Relaxed surfaces of SrI2 (Fm-3m)

Miller indices refer to the conventional cell with roughly a = 8.0 Å. A slab's termination, or an adsorbate's site, needn't be the most stable one. Unless it was free, the lattice is the bulk crystal's, which may come from another functional.

A (111) slab (6 I and 3 Sr atoms), relaxed in r2SCAN:
9
Lattice="5.6847 0 0 -2.8423 4.9231 0 0 0 27.0038" pbc="T T F"
I 2.842 1.641 7.564
Sr 0 0 8.915
I 0 3.282 10.031
I 0 0 12.351
Sr 0 3.282 13.502
I 2.842 1.641 14.653
I 0 3.282 16.973
Sr 2.842 1.641 18.089
I 0 0 19.44

A (331) slab (16 I and 8 Sr atoms), relaxed in r2SCAN with the first 10 atoms held:
24
Lattice="5.6847 0 0 2.8423 12.3894 0 0 0 29.2326" pbc="T T F"
Sr 5.685 9.129 11.85
I 2.842 7.173 12.311
I 2.842 3.26 13.233
Sr 5.685 1.304 13.694
I 5.685 11.737 14.155
I 5.685 7.825 15.077
Sr 2.842 5.869 15.538
I 5.685 3.912 16
I 0 0 16.922
Sr 5.685 10.433 17.383
I 2.842 2.365 7.584
Sr 5.685 0.302 8.488
I 5.685 10.795 8.491
I 5.685 6.546 9.397
Sr 2.842 4.659 10.052
I 5.685 2.725 10.608
I 2.842 11.069 11.418
I 2.842 8.493 17.815
I 2.842 4.448 18.624
Sr 5.685 2.513 19.181
I 2.842 0.627 19.836
Sr 2.842 6.871 20.745
I 5.685 8.767 20.742
I 5.685 4.808 21.649

A (110) slab (20 I and 10 Sr atoms), relaxed in r2SCAN with the first 12 atoms held:
30
Lattice="5.6847 0 0 0 16.0787 0 0 0 29.6117" pbc="T T F"
Sr 0 0 13.385
I 2.842 2.01 13.385
I 2.842 6.029 13.385
Sr 0 8.039 13.385
I 2.842 10.049 13.385
I 2.842 14.069 13.385
I 0 2.01 16.227
Sr 2.842 4.02 16.227
I 0 6.029 16.227
I 0 10.049 16.227
Sr 2.842 12.059 16.227
I 0 14.069 16.227
I 2.842 2.054 7.693
I 2.842 14.016 7.69
Sr 0 16.077 8.114
I 0 5.941 10.387
I 0 10.137 10.385
Sr 2.842 4.014 10.617
Sr 2.842 12.063 10.615
I 0 2.011 10.658
I 0 14.066 10.659
Sr 0 8.045 18.995
I 2.842 10.048 18.953
I 2.842 14.071 18.952
Sr 0 16.074 18.997
I 2.842 1.922 19.227
I 2.842 6.118 19.225
Sr 2.842 12.061 21.497
I 0 10.005 21.919
I 0 14.122 21.922

A (211) slab (36 I and 18 Sr atoms), relaxed in r2SCAN with the first 24 atoms held:
54
Lattice="11.3693 0 0 0 13.9245 0 0 0 30.1692" pbc="T T F"
I 0 1.16 12.623
I 5.685 1.16 12.623
Sr 0 4.642 12.623
Sr 5.685 4.642 12.623
I 0 8.123 12.623
I 5.685 8.123 12.623
Sr 2.842 0 14.264
Sr 8.527 0 14.264
I 2.842 3.481 14.264
I 8.527 3.481 14.264
I 2.842 10.443 14.264
I 8.527 10.443 14.264
I 0 5.802 15.905
I 5.685 5.802 15.905
Sr 0 9.283 15.905
Sr 5.685 9.283 15.905
I 0 12.764 15.905
I 5.685 12.764 15.905
I 2.842 1.16 17.546
I 8.527 1.16 17.546
Sr 2.842 4.642 17.546
Sr 8.527 4.642 17.546
I 2.842 8.123 17.546
I 8.527 8.123 17.546
I 8.525 0.697 7.512
I 8.519 7.231 7.497
Sr 8.525 4.087 8.24
I 5.553 3.167 9.149
I 0.072 10.394 9.129
I 5.607 10.401 9.131
I 0.126 3.162 9.16
Sr 5.939 13.782 9.574
Sr 11.111 13.772 9.564
Sr 8.521 9.002 10.384
I 2.838 12.983 10.673
I 2.841 5.879 10.912
I 8.527 5.648 11.114
Sr 2.843 9.249 11.068
I 8.527 12.53 11.097
Sr -0.001 0.034 19.101
I 5.684 3.635 19.055
I 5.684 10.677 19.072
I 0.002 3.404 19.257
I 0.004 10.224 19.497
Sr 5.691 0.281 19.785
Sr 3.101 9.435 20.605
Sr 8.273 9.426 20.595
I 2.716 6.121 21.009
I 8.658 6.116 21.02
I 2.77 12.814 21.04
I 8.604 12.807 21.038
Sr 5.687 5.196 21.929
I 5.692 2.052 22.672
I 5.686 8.586 22.657
